Relaxed structures: GdInO3

One point defect at a time was put into GdInO3: Gd vacancy; In-on-Gd antisite. The perfect cell has 40 atoms. Its lattice was held, and the atoms relaxed.

GdInO3 (Pnma), spin-polarized, relaxed in PBEsol:
{"group": "Pnma", "cell": {"a": 5.844, "b": 8.116, "c": 5.517}, "sites": [["Gd", "4c", 0.0648, 0.25, 0.477], ["In", "4a", 0, 0, 0], ["O", "4c", 0.0646, 0.75, 0.1397], ["O", "8d", 0.192, 0.5725, 0.6879]]}

A neutral Gd vacancy in GdInO3 (Pnma), 40-atom cell, spin-polarized, relaxed in PBEsol:
39
Lattice="-5.8435 0 -5.5171 5.8435 0 -5.5171 0 -8.1156 0" pbc="T T T"
O 0.306 -2.029 -10.255
O -1.305 -7.446 -9.479
O -1.305 -4.727 -9.479
In -2.94 -8.105 -8.25
In 2.807 -8.066 -8.279
In -2.94 -4.068 -8.25
In 2.807 -4.108 -8.279
Gd -0.363 -2.029 -8.108
O 2.69 -6.087 -7.574
O -3.334 -6.087 -7.464
O 1.197 -3.371 -7.135
O 1.197 -0.687 -7.135
O 4.064 -3.494 -6.579
O -1.711 -3.417 -6.644
O -1.711 -0.64 -6.644
O 4.064 -0.564 -6.579
O -0.441 -6.087 -5.865
Gd 2.587 -2.029 -5.653
Gd -3.33 -2.029 -5.602
In -5.808 -8.053 -5.485
In -5.808 -4.121 -5.485
In 0.004 -4.024 -5.515
In 0.004 -0.034 -5.515
Gd -2.619 -6.087 -5.358
Gd 3.28 -6.087 -5.432
O -3.835 -7.839 -4.715
O -3.835 -4.335 -4.715
O 0.384 -2.029 -4.706
O 1.759 -7.512 -4.437
O 1.759 -4.662 -4.437
O -1.129 -7.608 -3.755
O -1.129 -4.565 -3.755
O -2.586 -2.029 -3.461
O 3.321 -2.029 -3.52
Gd 0.351 -6.087 -2.946
Gd -0.437 -2.029 -2.593
O 1.118 -3.447 -1.716
O 1.118 -0.611 -1.716
O -0.32 -6.087 -0.801

A neutral In-on-Gd antisite in GdInO3 (Pnma), 40-atom cell, spin-polarized, relaxed in PBEsol:
40
Lattice="-5.8435 0 -5.5171 5.8435 0 -5.5171 0 -8.1156 0" pbc="T T T"
O 0.327 -2.029 -10.309
O -0.997 -7.536 -9.213
O -0.997 -4.637 -9.213
In -2.902 -8.115 -8.268
In -2.902 -4.059 -8.268
In 2.86 -4.043 -8.316
In 2.86 -0.014 -8.316
In 0.178 -6.087 -8.21
Gd -0.375 -2.029 -8.147
O 2.278 -6.087 -7.659
O -3.264 -6.087 -7.501
O 1.152 -3.422 -7.177
O 1.152 -0.636 -7.177
O -1.751 -3.433 -6.585
O -1.751 -0.625 -6.585
O 4 -3.557 -6.528
O 4 -0.501 -6.528
O -0.364 -6.087 -6.201
Gd 2.548 -2.029 -5.655
Gd -3.32 -2.029 -5.628
In -5.831 -8.082 -5.506
Gd 3.218 -6.087 -5.53
In -5.831 -4.091 -5.506
In -0.007 -4.019 -5.479
In -0.007 -0.038 -5.479
Gd -2.542 -6.087 -5.369
O -3.897 -7.722 -4.672
O -3.897 -4.452 -4.672
O 0.398 -2.029 -4.684
O 1.836 -7.516 -4.487
O 1.836 -4.658 -4.487
O -1.123 -7.518 -3.766
O -1.123 -4.655 -3.766
O -2.538 -2.029 -3.506
O 3.311 -2.029 -3.535
Gd 0.403 -6.087 -2.883
Gd -0.388 -2.029 -2.592
O 1.098 -3.502 -1.765
O 1.098 -0.555 -1.765
O -0.436 -6.087 -0.784
